Relaxed structures: Ni(111) on Pb-ended PbTiO3(100) (tetragonal perovskite structure)

The metal film is strained to fit the substrate, and the learned potential PET-MAD placed it. DFT then relaxed the substrate's upper half and the film's two nearest planes, with the rest of the film rigid.

The substrate's slab alone (45 O, 15 Pb and 15 Ti atoms), relaxed in r2SCAN+rVV10:
75
Lattice="0 4.215 0 -19.3718 0 0 0 0 29.0328" pbc="T T F"
O -15.498 1.622 5.5
O -11.623 1.622 5.5
O -7.749 1.622 5.5
O -3.875 1.622 5.5
O 0 1.622 5.5
O -17.435 3.693 5.649
O -13.561 3.693 5.649
O -9.686 3.693 5.649
O -5.812 3.693 5.649
O -1.937 3.693 5.649
Ti -17.435 1.942 5.698
Ti -13.56 1.942 5.698
Ti -9.686 1.942 5.698
Ti -5.812 1.942 5.698
Ti -1.937 1.942 5.698
Pb -15.497 4.158 7.38
Pb -11.623 4.158 7.38
Pb -7.749 4.158 7.38
Pb -3.874 4.158 7.38
Pb 0 4.158 7.38
O -17.435 1.634 7.504
O -13.561 1.634 7.504
O -9.686 1.634 7.504
O -5.812 1.634 7.504
O -1.937 1.634 7.504
O -15.497 1.606 9.474
O -11.623 1.606 9.474
O -7.749 1.606 9.474
O -3.874 1.606 9.474
O 0 1.606 9.474
Ti -17.435 1.966 9.474
Ti -13.56 1.966 9.474
Ti -9.686 1.966 9.474
Ti -5.811 1.966 9.474
Ti -1.937 1.966 9.474
O -17.435 3.73 9.474
O -13.56 3.73 9.474
O -9.686 3.73 9.474
O -5.811 3.73 9.474
O -1.937 3.73 9.474
Pb -15.497 0.032 11.336
Pb -11.623 0.032 11.336
Pb -7.749 0.032 11.336
Pb -3.874 0.032 11.336
Pb 0 0.032 11.336
O -17.435 1.607 11.375
O -13.56 1.607 11.375
O -9.686 1.607 11.375
O -5.812 1.607 11.375
O -1.937 1.607 11.375
O -15.497 1.58 13.326
O -11.623 1.58 13.326
O -7.748 1.58 13.326
O -3.874 1.58 13.326
O 0 1.58 13.326
Ti -17.434 1.978 13.375
Ti -13.56 1.978 13.375
Ti -9.686 1.978 13.375
Ti -5.811 1.978 13.375
Ti -1.937 1.978 13.375
O -17.434 3.755 13.375
O -13.56 3.755 13.375
O -9.685 3.755 13.375
O -5.811 3.755 13.375
O -1.937 3.755 13.375
Pb -15.498 0.194 15.19
Pb -11.623 0.194 15.19
Pb -7.749 0.194 15.19
Pb -3.875 0.194 15.19
Pb 0 0.194 15.19
O -17.434 1.59 15.208
O -13.56 1.59 15.208
O -9.685 1.59 15.208
O -5.811 1.59 15.208
O -1.937 1.59 15.208

The strained film alone (64 Ni atoms), relaxed in r2SCAN+rVV10:
64
Lattice="0 4.215 0 -19.3718 0 0 0 0 29.0328" pbc="T T F"
Ni -19.358 1.529 17.564
Ni -16.936 1.529 17.564
Ni -14.515 1.529 17.564
Ni -12.093 1.529 17.564
Ni -9.672 1.529 17.564
Ni -7.25 1.529 17.564
Ni -4.829 1.529 17.564
Ni -2.408 1.529 17.564
Ni -18.147 3.636 17.564
Ni -15.726 3.636 17.564
Ni -13.304 3.636 17.564
Ni -10.883 3.636 17.564
Ni -8.461 3.636 17.564
Ni -6.04 3.636 17.564
Ni -3.618 3.636 17.564
Ni -1.197 3.636 17.564
Ni -18.148 0.824 19.553
Ni -15.726 0.824 19.553
Ni -13.305 0.824 19.553
Ni -10.883 0.824 19.553
Ni -8.462 0.824 19.553
Ni -6.04 0.824 19.553
Ni -3.619 0.824 19.553
Ni -1.197 0.824 19.553
Ni -19.358 2.932 19.553
Ni -16.937 2.932 19.553
Ni -14.515 2.932 19.553
Ni -12.094 2.932 19.553
Ni -9.672 2.932 19.553
Ni -7.251 2.932 19.553
Ni -4.829 2.932 19.553
Ni -2.408 2.932 19.553
Ni -19.358 0.119 21.543
Ni -16.936 0.119 21.543
Ni -14.515 0.119 21.543
Ni -12.094 0.119 21.543
Ni -9.672 0.119 21.543
Ni -7.251 0.119 21.543
Ni -4.829 0.119 21.543
Ni -2.408 0.119 21.543
Ni -18.147 2.227 21.543
Ni -15.726 2.227 21.543
Ni -13.304 2.227 21.543
Ni -10.883 2.227 21.543
Ni -8.461 2.227 21.543
Ni -6.04 2.227 21.543
Ni -3.618 2.227 21.543
Ni -1.197 2.227 21.543
Ni -19.358 1.524 23.545
Ni -16.936 1.524 23.545
Ni -14.515 1.524 23.545
Ni -12.094 1.524 23.545
Ni -9.672 1.524 23.545
Ni -7.251 1.524 23.545
Ni -4.829 1.524 23.545
Ni -2.408 1.524 23.545
Ni -18.147 3.632 23.545
Ni -15.726 3.632 23.545
Ni -13.304 3.632 23.545
Ni -10.883 3.632 23.545
Ni -8.461 3.632 23.545
Ni -6.04 3.632 23.545
Ni -3.618 3.632 23.545
Ni -1.197 3.632 23.545
